Relaxed structures: amorphous In43Sn31Mg26 oxide

A learned potential made each cell by melting and quenching, and DFT then relaxed it at 0 K.

A cell of the glass, with its volume free (In16Mg10O58Sn12), relaxed in r2SCAN+rVV10:
96
Lattice="10.5814 0 0 0 10.5814 0 0 0 10.5814" pbc="T T T"
Mg 1.956 4.596 0.038
O 1.202 8.418 0.049
O 1.182 0.409 0.149
Mg 7.751 6.889 0.26
O 2.969 2.867 0.428
Mg 8.8 1.948 0.487
O 3.818 8.841 0.506
O 3.244 5.962 0.726
Sn 10.261 9.641 0.711
O 5.253 0.855 0.761
O 5.867 7.207 0.795
Sn 5.642 9.41 1.201
O 5.599 3.839 1.393
In 1.194 1.957 1.532
In 9.73 5.035 1.548
In 2.31 7.62 1.604
O 7.533 9.415 1.728
O 9.793 0.869 1.814
Sn 4.384 2.302 1.891
O 0.992 3.987 1.986
O 8.48 3.327 2.062
O 8.293 6.369 2.1
In 5.282 5.746 2.215
O 2.868 1.053 2.453
O 10.051 8.985 2.617
O 0.859 6.39 2.77
O 5.038 9.911 3.144
O 3.492 3.521 3.333
In 7.918 7.966 3.297
O 2.278 8.868 3.294
O 5.898 2.019 3.535
Sn 2.064 4.896 3.47
O 3.591 6.253 3.524
Sn 9.599 0.267 3.704
O 5.917 7.366 3.683
Sn 7.534 3.407 3.82
O 0.561 1.723 3.962
O 5.988 4.642 3.992
In 0.582 7.917 4.205
In 2.194 0.417 4.293
In 4.103 8.428 4.252
In 6.382 0.241 4.475
O 8.107 9.709 4.537
O 8.497 1.765 4.672
O 9.006 4.463 4.889
Mg 5.139 6.064 5.048
O 0.232 9.918 5.042
In 4.654 3.142 5.069
O 9.309 7.403 5.059
O 1.427 4.226 5.291
In 10.353 2.924 5.478
O 3.484 1.557 5.6
O 1.708 6.873 5.731
O 2.848 9.689 5.785
O 6.779 6.23 6.128
O 4.289 7.527 6.133
O 6.497 3.059 6.161
O 5.617 10.041 6.241
O 4.048 4.764 6.341
Sn 8.758 5.953 6.326
Mg 9.452 9.19 6.312
Sn 2.077 5.229 6.973
Sn 3.914 0.289 7.122
In 6.081 8.132 7.081
Sn 2.335 8.242 7.095
O 8.394 0.106 7.303
In 7.859 2.123 7.446
O 10.026 2.567 7.524
O 10.469 5.675 7.535
O 8.215 8.027 7.451
In 5.964 4.844 7.55
O 8.141 4.488 7.713
O 0.471 8.714 7.734
O 5.072 1.521 8.159
O 2.394 0.978 8.409
O 2.479 6.683 8.423
O 3.649 9.189 8.352
O 1.943 3.983 8.528
O 5.86 6.76 8.606
Sn 8.286 9.456 8.901
Mg 0.444 1.354 8.985
In 3.559 2.736 8.993
Sn 9.765 4.348 9.016
O 5.078 4.163 9.241
Mg 0.349 7.288 9.205
Mg 6.09 0.929 9.64
O 7.481 2.27 9.594
O 6.427 9.596 9.594
In 4.274 7.051 9.809
O 9.36 0.24 9.879
Mg 2.59 9.945 9.919
O 10.383 2.849 10.235
O 9.176 8.132 10.156
O 8.28 5.026 10.32
O 0.274 5.588 10.293
Mg 6.662 3.9 10.379

A cell of the glass, with its volume free (In18Mg10O61Sn12), relaxed in r2SCAN+rVV10:
101
Lattice="10.8466 0 0 0 10.8466 0 0 0 10.8466" pbc="T T T"
In 4.552 0.56 0.134
Sn 7.118 9.502 0.079
O 10.635 10.242 0.136
O 10.21 4.862 0.167
In 4.033 8.172 0.401
Sn 9.231 6.662 0.558
Mg 6.714 2.886 0.821
O 0.425 1.899 0.875
O 8.129 0.218 1
O 4.833 6.348 1.047
O 7.563 5.572 1.199
Sn 3.72 4.553 1.325
O 8.302 8.34 1.297
O 5.497 9.628 1.279
O 1.937 5.434 1.513
O 5.26 1.718 1.586
O 2.325 8.574 1.588
O 2.724 2.734 2.04
O 8.105 2.884 2.146
In 9.634 9.871 2.058
O 10.091 6.393 2.399
Mg 8.878 4.656 2.526
Mg 6.234 6.014 2.597
Sn 0.76 2.37 2.731
O 4.827 4.595 2.982
O 10.124 0.942 3.163
In 4.024 1.506 3.327
In 5.922 9.715 3.348
O 10.542 3.869 3.358
In 1.061 5.516 3.406
O 0.174 9.059 3.448
Sn 8.062 1.473 3.468
Sn 2.385 8.744 3.545
O 3.843 10.172 3.489
O 5.908 7.665 3.684
O 7.98 10.316 3.666
O 6.044 1.081 4.04
O 2.646 6.839 3.99
Mg 9.905 7.367 4.038
O 7.827 5.503 4.054
O 1.761 1.393 4.176
O 2.317 4.234 4.818
In 4.076 5.379 4.828
O 8.497 8.188 4.867
In 0.406 10.764 4.872
O 7.968 2.547 5.144
O 10.713 6.006 5.254
Sn 6.981 6.989 5.297
O 1.82 9.341 5.442
O 4.006 1.663 5.514
O 5.555 3.997 5.551
In 9.063 4.335 5.638
Sn 5.985 2.11 5.874
Sn 2.227 2.479 5.962
In 8.296 9.893 6.002
O 9.753 0.423 6.07
O 0.243 3.192 6.195
O 5.19 6.519 6.17
In 1.141 5.035 6.755
O 7.885 5.812 6.753
O 6.772 0.468 6.881
In 1.01 8.137 6.948
O 7.026 8.441 6.921
O 2.357 6.659 6.988
O 1.501 0.985 7.106
Mg 6.166 4.91 7.131
O 9.849 8.506 7.349
Mg 10.289 1.785 7.425
O 2.821 3.714 7.482
O 8.726 3.285 7.578
O 3.986 9.189 7.625
O 5.86 2.862 7.935
Mg 3.906 7.159 8.036
Mg 8.375 7.291 7.991
In 5.896 9.657 8.093
In 2.758 10.688 8.281
Mg 7.439 1.694 8.526
O 0.052 5.45 8.481
O 5.023 5.506 8.634
O 1.112 9.441 8.655
O 9.195 0.528 8.758
Sn 4.25 3.624 8.925
Sn 10.01 9.557 9.135
O 10.764 2.617 9.219
Sn 9.394 4.232 9.234
O 3.454 1.731 9.444
O 8.196 8.817 9.387
O 8.214 5.999 9.515
O 6.246 0.163 9.696
O 2.714 7.333 9.816
O 5.781 8.115 9.896
O 8.039 2.831 10.149
In 1.656 2.517 10.233
O 2.726 4.282 10.218
In 1.231 5.936 10.295
In 6.222 5.941 10.335
O 3.149 10.094 10.346
O 10.695 7.657 10.412
In 9.505 1.398 10.728
Mg 1.448 8.988 10.701
O 5.244 3.894 10.792

A cell of the glass, with its volume free (In16Mg10O58Sn12), relaxed in r2SCAN+rVV10:
96
Lattice="10.7167 0 0 0 10.7167 0 0 0 10.7167" pbc="T T T"
Sn 0 1.797 0.085
O 2.919 9.653 0.308
O 3.632 6.9 0.419
Mg 9.86 8.78 0.376
In 7.397 0.709 0.516
Mg 6.08 3.594 0.565
Mg 7.422 6.473 0.66
O 1.686 2.575 0.886
In 4.755 8.661 0.912
O 0.407 0.034 1.094
O 9.234 6.869 1.179
O 4.454 2.727 1.465
O 0.86 5.307 1.492
O 8.623 9.988 1.518
O 5.627 10.467 1.515
O 0.92 8.086 1.575
O 9.731 2.333 1.81
O 6.922 4.891 1.758
O 6.395 7.707 1.78
O 6.861 1.989 2.146
Sn 1.949 9.83 2.12
In 2.67 6.553 2.369
In 0.753 3.382 2.685
Sn 10.411 6.542 2.749
Mg 9.902 0.483 2.765
O 3.506 8.574 2.764
Sn 4.99 1.14 2.866
In 7.974 3.565 2.996
Mg 4.221 3.932 2.992
O 4.363 5.77 3.004
In 7.302 9.201 2.963
O 2.987 0.601 3.148
Mg 6.134 6.218 3.112
O 9.791 4.649 3.485
O 2.433 3.964 3.643
O 0.655 9.964 3.774
O 1.251 6.707 3.935
O 9.14 7.624 4.021
O 5.895 10.469 4.15
O 8.725 10.367 4.197
O 4.928 2.634 4.297
O 0.236 2.093 4.376
O 6.897 5.024 4.545
O 6.521 7.755 4.473
In 4.526 8.629 4.61
O 8.133 2.622 4.89
In 1.885 0.389 5.223
Sn 10.059 9.186 5.17
In 7.319 0.681 5.444
Sn 8.003 6.466 5.358
In 2.98 3.277 5.49
Sn 9.945 3.492 5.505
O 3.512 7.083 5.693
O 3.37 9.809 5.833
Mg 6.181 3.541 5.894
In 1.539 6.307 5.978
O 9.359 5.275 6.159
O 1.101 4.24 6.285
O 10.695 7.695 6.324
O 0.281 10.36 6.485
O 2.286 1.783 6.667
O 4.389 4.165 6.692
O 8.283 10.121 6.839
O 6.361 1.777 6.868
O 7.714 7.305 7.156
O 9.663 2.505 7.347
In 3.722 8.307 7.391
O 7.169 4.257 7.564
O 5.501 9.451 7.596
Mg 1.07 2.85 7.902
In 9.831 0.423 8.015
O 2.361 6.491 8.093
Mg 0.194 8.379 8.097
O 5.054 6.578 8.232
Sn 3.757 5.064 8.339
In 5.506 0.856 8.43
Sn 7.41 9.036 8.364
Sn 6.923 5.995 8.481
O 2.056 9.059 8.517
Sn 8.326 3.174 8.882
O 2.306 3.832 9.049
O 0.877 1.167 9.088
O 9.421 9.316 9.082
Mg 2.393 0.001 9.416
O 3.829 1.268 9.51
O 10.255 3.585 9.714
O 0.119 7.239 9.699
O 7.152 7.55 9.74
O 6.651 10.338 9.672
O 8.991 1.319 9.814
O 6.714 2.402 9.865
O 8.079 5.046 9.912
O 4.706 4.33 10.002
In 2.076 7.669 10.128
Sn 3.327 2.904 10.509
In 10.25 5.472 10.499

A cell of the glass, with its volume free (In16Mg10O58Sn12), relaxed in r2SCAN+rVV10:
96
Lattice="10.6998 0 0 0 10.6998 0 0 0 10.6998" pbc="T T T"
Sn 7.977 3.398 0.013
O 4.452 10.147 0.126
O 2.551 5.202 0.249
O 4.817 7.552 0.238
In 4.599 5.535 0.29
In 2.207 2.491 0.38
O 9.719 9.425 0.368
O 0.138 6.288 0.877
O 6.871 9.864 1.102
Sn 5.469 0.812 1.176
O 7.048 1.96 1.226
In 8.684 0.466 1.254
O 4.085 2.281 1.276
In 9.311 7.517 1.251
Sn 3.552 8.661 1.344
Mg 0.795 9.94 1.274
O 8.454 4.403 1.714
O 1.09 3.159 2.049
In 1.351 5.235 2.19
O 7.488 7.374 2.154
O 2.559 10.141 2.21
O 5.118 5.22 2.309
O 10.473 0.571 2.446
Mg 7.037 5.475 2.48
O 2.508 7.2 2.592
O 10.648 8.573 2.815
O 4.872 8.376 2.929
O 5.385 0.27 3.138
In 4.122 3.26 3.09
Sn 6.762 9.051 3.066
O 7.931 0.045 3.41
Mg 9.352 4.472 3.451
Sn 0.675 1.88 3.645
O 2.847 4.742 3.706
In 4.216 6.542 3.704
O 0.009 5.955 3.918
O 2.622 1.904 4.048
In 3.463 10.65 3.982
O 5.883 3.013 4.051
Sn 1.204 7.645 4.171
In 9.625 9.813 4.198
O 7.758 5.293 4.398
O 10.108 3.077 4.501
Mg 6.508 1.222 4.697
O 7.931 8.401 4.657
O 2.27 9.239 4.915
O 0.234 0.399 5.172
Mg 9.008 6.743 5.318
O 4.933 5.743 5.429
Sn 6.41 4.265 5.561
Mg 3.2 4.663 5.646
O 5.097 8.494 5.634
O 4.337 0.752 5.697
O 2.333 6.563 5.662
O 10.625 8.279 5.659
O 7.475 2.576 6.128
Mg 9.439 3.177 6.319
Mg 7.005 8.516 6.41
O 6.813 10.603 6.4
Sn 1.155 9.836 6.54
O 4.684 3.5 6.584
O 9.572 5.204 6.634
Mg 0.757 5.718 6.631
O 1.886 3.961 6.886
In 4.066 7.149 7.031
Sn 4.827 9.995 6.974
In 3.336 2.042 7.178
O 8.511 7.614 7.265
O 6.751 5.197 7.381
O 9.479 1.594 7.503
O 2.938 9.027 7.534
O 1.746 0.836 7.599
Sn 7.569 1.178 7.799
O 5.652 8.405 8.09
Sn 8.431 5.865 8.269
O 0.244 9.716 8.329
O 4.425 0.575 8.423
O 3.972 5.685 8.55
O 1.092 6.212 8.498
In 5.446 3.946 8.555
Sn 2.193 4.561 8.827
In 9.229 8.914 8.959
O 7.638 10.249 9.044
In 0.087 1.415 9.055
O 6.778 2.408 9.105
O 3.562 3.067 9.2
O 9.02 4.374 9.33
In 2.746 10.209 9.331
O 0.926 3.253 9.634
O 8.163 7.321 9.905
In 6.329 8.724 10.037
Mg 1.381 6.879 10.264
O 6.324 4.68 10.351
O 1.443 0.625 10.529
O 9.278 1.808 10.509
O 2.06 8.627 10.678

A cell of the glass, with its volume free (In18Mg10O61Sn12), relaxed in r2SCAN+rVV10:
101
Lattice="10.8602 0 0 0 10.8602 0 0 0 10.8602" pbc="T T T"
In 9.177 10.323 0.036
O 2.051 4.2 0.067
Mg 8.377 3.092 0.195
O 0.388 10.114 0.197
In 9.291 6.514 0.438
O 4.396 1.548 0.485
O 5.625 10.132 0.601
O 7.096 1.701 0.654
O 7.282 6.441 0.728
Mg 1.414 8.468 0.917
Sn 3.411 5.496 0.997
O 9.607 4.435 1.117
Sn 6.114 8.1 1.204
O 7.764 9.268 1.29
In 3.791 10.66 1.629
O 0.628 2.269 1.731
In 5.366 2.904 1.924
O 4.768 6.705 1.931
O 2.031 6.765 1.918
O 10.269 7.699 1.906
Mg 6.866 0.131 2.122
O 9.537 10.718 2.207
In 0.684 0.288 2.368
O 3.686 4.104 2.441
O 6.667 4.39 2.516
O 2.066 9.491 2.536
O 4.951 9.173 2.742
Mg 2.099 3.064 2.767
O 2.801 1.186 2.965
In 8.628 4.453 2.963
Sn 8.822 8.948 2.993
O 5.849 1.368 3.22
In 0.417 6.467 3.338
In 3.342 7.875 3.336
Mg 5.977 5.982 3.45
O 7.375 7.513 3.368
O 1.141 4.444 3.804
O 7.436 10.157 3.912
O 9.583 5.704 4.291
O 0.485 0.893 4.443
O 8.509 2.943 4.373
O 4.834 7.211 4.652
O 9.83 8.49 4.661
Mg 5.861 9.073 4.668
O 1.972 6.934 4.753
In 2.591 0.35 4.867
In 7.109 1.16 4.913
In 10.32 2.528 5.254
O 6.842 5.528 5.286
In 8.351 7.08 5.405
O 4.169 9.944 5.418
Sn 1.959 4.976 5.563
O 1.452 9.614 5.612
Mg 7.568 3.89 5.924
O 3.936 4.783 5.854
In 10.395 10.216 5.878
O 9.023 0.938 6.046
O 6.116 2.691 6.061
O 1.08 3.299 6.226
Sn 5.352 6.428 6.426
O 6.708 7.982 6.507
O 6.462 10.808 6.492
O 3.351 1.594 6.56
In 2.19 8.096 6.685
O 1.332 6.073 7.145
Sn 4.609 0.065 7.175
Sn 4.636 3.323 7.154
O 9.012 3.313 7.151
O 9.159 6.361 7.316
O 9.189 9.237 7.324
O 3.95 7.373 7.584
O 0.327 0.685 7.744
Mg 7.255 9.513 7.742
Mg 1.665 2.293 7.791
O 5.77 5.013 7.871
O 3.066 9.882 8.05
In 9.215 1.334 8.132
O 3.081 3.726 8.344
Sn 9.571 4.73 8.407
Sn 10.04 7.836 8.429
O 1.015 8.488 8.485
O 5.041 1.775 8.644
O 5.487 9.908 8.785
O 0.359 3.687 8.878
In 1.874 5.381 9.035
O 7.863 0.114 9.249
In 1.462 10.49 9.291
Sn 4.002 8.461 9.35
O 10.575 6.133 9.594
O 8.058 4.445 9.66
O 1.954 1.648 9.766
In 6.247 5.535 9.916
O 9.042 8.314 10.048
Sn 5.983 0.688 10.102
Mg 3.615 2.815 10.06
O 5.598 7.564 10.116
O 9.691 1.838 10.235
O 2.964 6.722 10.182
Sn 0.568 2.786 10.718
O 4.823 4.332 10.816
O 2.955 9.44 10.772

A cell of the glass, with its volume free (In16Mg10O58Sn12), relaxed in r2SCAN+rVV10:
96
Lattice="10.5875 0 0 0 10.5875 0 0 0 10.5875" pbc="T T T"
O 4.821 10.282 0.034
In 9.442 8.056 0.505
In 8.298 0.522 0.825
O 1.73 10.434 0.827
O 2.057 2.765 0.852
Sn 6.339 3.274 0.921
In 3.478 0.996 1.119
O 3.386 8.197 1.26
Sn 5.394 8.612 1.26
O 10.054 1.913 1.621
O 0.75 7.58 1.614
O 10.238 4.809 1.692
O 3.226 5.166 1.677
O 9.588 9.712 1.746
O 4.837 2.343 1.891
O 7.372 1.977 2.082
O 6.726 9.943 2.111
O 8.278 7.235 2.207
Sn 0.748 3.277 2.358
O 6.225 4.739 2.412
Sn 2.477 6.781 2.438
In 0.904 9.456 2.785
Mg 10.097 6.373 2.944
O 3.936 0.108 3.061
O 5.366 7.617 3.114
Mg 5.848 0.986 3.193
In 4.348 4.024 3.193
Mg 8.737 2.218 3.391
O 2.434 3.015 3.47
Sn 7 6.336 3.519
In 8.302 9.278 3.452
O 1.21 5.751 3.772
O 2.493 8.208 3.9
O 1.215 0.516 3.961
O 10.133 8.221 4.117
O 10.398 3.089 4.188
O 9.031 0.47 4.331
O 8.876 5.702 4.386
Sn 3.008 1.309 4.523
O 4.763 2.318 4.614
In 4.409 9.038 4.567
O 3.532 5.274 4.668
O 7.542 2.705 4.846
O 7.513 7.96 4.906
Mg 1.691 4.127 4.99
O 6.077 10.395 4.951
O 6.41 5.369 5.184
Mg 2.136 6.737 5.302
Sn 10.534 1.293 5.411
Sn 9.405 7.252 5.752
In 8.473 4.213 5.879
O 3.266 10.415 5.863
O 1.825 2.255 5.986
In 6.192 1.772 6.112
Sn 4.757 5.635 6.199
O 3.911 7.499 6.198
Mg 7.05 9.36 6.33
O 0.822 7.675 6.521
O 1.645 5.112 6.738
Mg 1.825 9.36 6.713
O 9.813 2.649 6.782
O 0.249 10.48 6.811
O 9.55 5.704 7.068
O 4.378 4.015 7.269
O 8.485 8.262 7.264
O 7.684 0.381 7.497
O 7.173 3.365 7.465
Mg 3.225 0.861 7.729
In 1.039 3.367 7.825
O 5.105 1.284 7.87
O 5.855 6.127 7.944
O 5.864 8.949 7.895
Sn 0.955 6.476 8.18
Mg 4.198 7.977 8.165
In 9.569 9.683 8.251
O 2.898 9.583 8.374
In 8.518 2.082 8.474
Sn 5.817 4.225 8.65
O 2.074 1.925 8.863
In 7.164 7.46 8.939
Sn 6.145 0.007 9.033
O 2.747 6.951 9.011
O 0.268 8.27 9.32
O 10.048 3.055 9.401
O 1.039 4.983 9.517
O 9.631 0.531 9.683
O 8.847 6.595 9.815
O 6.993 1.597 10.04
O 7.761 9.348 9.958
O 7.39 4.261 10.12
O 4.742 3.781 10.226
In 2.217 8.733 10.158
In 0.694 1.502 10.399
In 9.517 4.76 10.356
O 5.649 7.4 10.364
Mg 2.837 4.417 10.488
